Relaxed structures: R-3m MgB9N(0001) on Fm-3m Li2O(111)

1 cell of MgB9N(0001) on 3 of Li2O(111), with [11-20] along [1-21]; the film is strained by +2.1% and +2.1% in the plane and −1.0% along its normal. The learned potential PET-MAD placed the film on the substrate, for up to three pairs of terminations. DFT then relaxed up to 6 Å on each side of the interface, with the rest of the substrate held and the rest of the film rigid, and the same atoms of each slab alone.

The interface (54 B, 42 Li, 6 Mg, 6 N and 21 O atoms), relaxed in r2SCAN+rVV10:
129
Lattice="0 5.5906 0 -4.8416 -2.7953 0 0 0 51.2" pbc="T T F"
Li -4.84 -0.934 6.867
Li -3.226 1.861 6.867
Li -1.612 4.657 6.867
O -3.225 -0.001 7.494
O -4.839 2.794 7.494
O -1.611 2.794 7.494
Li -4.837 0.932 8.152
Li -1.61 0.932 8.152
Li -3.223 3.727 8.152
Li -3.227 -0.002 9.464
Li -1.614 2.793 9.464
Li 0 5.588 9.464
O -4.837 0.931 10.121
O -1.609 0.931 10.121
O -3.223 3.726 10.121
Li -4.84 -0.934 10.768
Li -3.227 1.862 10.768
Li -1.613 4.657 10.768
Li -3.228 -1.864 12.073
Li -1.614 0.932 12.073
Li 0 3.727 12.073
O -1.614 -0.932 12.732
O -3.228 1.863 12.732
O 0 1.864 12.732
Li -3.228 0 13.391
Li 0 0 13.391
Li -1.614 2.795 13.391
Li -1.614 -0.932 14.709
Li -3.228 1.863 14.709
Li 0 1.864 14.709
O -3.228 0 15.368
O 0 0 15.368
O -1.614 2.795 15.368
Li -3.228 -1.864 16.026
Li -1.614 0.932 16.026
Li 0 3.727 16.026
Li -3.228 0 17.344
Li 0 0 17.344
Li -1.614 2.795 17.344
O -3.228 -1.863 18.003
O -1.614 0.932 18.003
O 0 3.727 18.003
Li -1.614 -0.932 18.662
Li -3.228 1.863 18.662
Li 0 1.864 18.662
Li -3.257 -1.834 19.979
Li -1.618 0.904 19.976
Li -4.812 0.951 19.977
O -3.2 1.883 20.629
O -0.025 1.895 20.631
O -1.622 4.637 20.639
Li -1.62 2.802 21.135
Li -4.84 -2.786 21.299
Li -3.228 0.023 21.335
Li -3.192 1.92 22.693
Li -0.031 1.907 22.663
Li -1.628 4.625 22.683
O -4.831 -2.761 23.142
O -3.244 0.028 23.241
O -1.651 2.795 23.76
Li -1.574 0.79 23.99
Li -4.725 1.09 24.039
Li -3.4 -1.731 24.065
Mg -1.581 2.723 25.861
B -1.354 -0.165 26.103
B -0.054 0.721 26.25
B -0.008 4.624 26.314
B -4.077 -1.044 27.264
B -2.552 -0.159 27.287
B -4.064 0.754 27.276
N -1.954 2.648 28.007
B -2.708 1.341 28.317
B -0.458 2.645 28.331
B -2.719 3.948 28.32
B -4.427 -1.645 28.961
B -1.866 -0.153 28.961
B -4.419 1.34 28.965
N -0.345 -0.155 29.29
B -3.056 -1.049 29.99
B -4.606 -0.148 29.99
B -3.047 0.746 29.991
B -2.461 1.765 31.218
B -0.947 2.657 31.217
B -2.476 3.52 31.217
Mg -0.351 -0.151 31.388
Mg -3.579 -0.151 32.481
B -1.449 1.77 32.65
B -2.974 2.641 32.652
B -1.46 3.527 32.652
B -0.863 0.75 33.878
B -4.153 2.644 33.879
B -0.869 4.545 33.879
N -3.575 -0.148 34.577
B -4.328 -1.462 34.907
B -2.061 -0.143 34.906
B -4.336 1.161 34.907
B -1.201 1.338 35.55
B -3.475 2.643 35.55
B -1.21 3.96 35.55
N -1.962 2.647 35.881
B -4.667 -2.047 36.578
B -1.383 -0.142 36.578
B -4.674 1.747 36.578
B -4.074 -1.03 37.805
B -2.561 -0.138 37.804
B -4.09 0.724 37.805
Mg -1.964 2.644 37.975
Mg -0.351 -0.151 39.069
B -3.063 -1.025 39.237
B -4.588 -0.154 39.239
B -3.074 0.732 39.24
B -2.478 1.749 40.465
B -0.929 2.645 40.453
B -2.475 3.545 40.464
N -0.337 -0.15 41.166
B -1.1 1.157 41.506
B -3.664 2.648 41.517
B -1.1 4.134 41.506
B -2.809 -1.462 42.139
B -2.81 1.165 42.14
B -0.243 2.646 42.09
N -3.572 -0.149 42.397
B -1.447 1.76 43.207
B -2.969 2.648 43.211
B -1.446 3.537 43.208
B -0.776 0.653 44.293
B -4.218 2.65 44.338
B -0.777 4.644 44.295
Mg -4.15 -0.151 44.384

The strained slab of R-3m MgB9N(0001) alone (54 B, 6 Mg and 6 N atoms), relaxed in r2SCAN+rVV10:
66
Lattice="0 5.5906 0 -4.8416 -2.7953 0 0 0 32" pbc="T T F"
B -4.704 -1.997 6.794
Mg -2.183 2.37 6.797
B -1.268 0.068 6.993
B -4.632 2.011 6.992
B -4.112 -0.97 8.034
B -2.557 -0.097 8.037
B -4.13 0.813 8.037
N -1.988 2.707 8.829
B -2.737 -1.567 9.097
B -2.738 1.405 9.127
B -0.473 2.719 9.097
B -4.452 -1.557 9.725
B -1.88 -0.093 9.738
B -4.463 1.403 9.737
N -0.368 -0.077 10.059
B -3.085 -0.98 10.763
B -4.632 -0.08 10.762
B -3.08 0.81 10.773
B -2.481 1.835 11.99
B -0.968 2.727 11.989
B -2.497 3.59 11.99
Mg -0.371 -0.081 12.16
Mg -3.599 -0.08 13.254
B -1.47 1.84 13.422
B -2.995 2.712 13.424
B -1.48 3.598 13.425
B -0.883 0.821 14.65
B -4.174 2.714 14.651
B -0.889 4.615 14.651
N -3.596 -0.078 15.349
B -4.349 -1.391 15.679
B -2.082 -0.073 15.678
B -4.356 1.231 15.679
B -1.221 1.409 16.322
B -3.496 2.713 16.322
B -1.231 4.03 16.323
N -1.982 2.717 16.653
B -1.404 -0.072 17.35
B -4.688 -1.977 17.35
B -4.695 1.817 17.35
B -4.095 -0.96 18.577
B -2.582 -0.068 18.576
B -4.111 0.794 18.577
Mg -1.985 2.714 18.747
Mg -0.371 -0.081 19.841
B -3.083 -0.955 20.01
B -4.609 -0.084 20.012
B -3.094 0.802 20.012
B -2.499 1.819 21.238
B -0.95 2.715 21.225
B -2.496 3.615 21.236
N -0.358 -0.079 21.938
B -1.121 1.227 22.279
B -3.685 2.719 22.289
B -1.12 4.204 22.278
B -2.83 -1.392 22.911
B -2.831 1.235 22.912
B -0.264 2.716 22.863
N -3.593 -0.078 23.169
B -1.468 1.831 23.98
B -2.99 2.718 23.984
B -1.466 3.608 23.98
B -0.796 0.723 25.065
B -4.239 2.72 25.11
B -0.797 4.715 25.067
Mg -4.171 -0.081 25.156
